Relaxed crystal structures

LaSm3O6 (Cm), relaxed in r2SCAN:
{"group": "Cm", "cell": {"a": 14.41, "b": 3.646, "c": 17.944, "beta": 100.26}, "sites": [["La", "2a", 0, 0, 0], ["La", "2a", 0.0005, 0, 0.4967], ["La", "2a", 0.3786, 0, 0.6381], ["Sm", "2a", 0.0548, 0, 0.3207], ["Sm", "2a", 0.0563, 0, 0.8246], ["Sm", "2a", 0.3229, 0, 0.8132], ["Sm", "2a", 0.3238, 0, 0.3106], ["Sm", "2a", 0.3796, 0, 0.138], ["Sm", "2a", 0.6568, 0, 0.6621], ["Sm", "2a", 0.659, 0, 0.1611], ["Sm", "2a", 0.7232, 0, 0.4711], ["Sm", "2a", 0.7252, 0, 0.9735], ["O", "2a", 0.1601, 0, 0.7396], ["O", "2a", 0.1619, 0, 0.2385], ["O", "2a", 0.1896, 0, 0.5678], ["O", "2a", 0.1914, 0, 0.0688], ["O", "2a", 0.2174, 0, 0.3948], ["O", "2a", 0.2172, 0, 0.8966], ["O", "2a", 0.4831, 0, 0.2563], ["O", "2a", 0.4849, 0, 0.7611], ["O", "2a", 0.5144, 0, 0.0869], ["O", "2a", 0.5161, 0, 0.5838], ["O", "2a", 0.5632, 0, 0.4214], ["O", "2a", 0.5644, 0, 0.9257], ["O", "2a", 0.8155, 0, 0.7132], ["O", "2a", 0.8181, 0, 0.2098], ["O", "2a", 0.863, 0, 0.0564], ["O", "2a", 0.8627, 0, 0.5514], ["O", "2a", 0.8911, 0, 0.3767], ["O", "2a", 0.8889, 0, 0.8807]]}
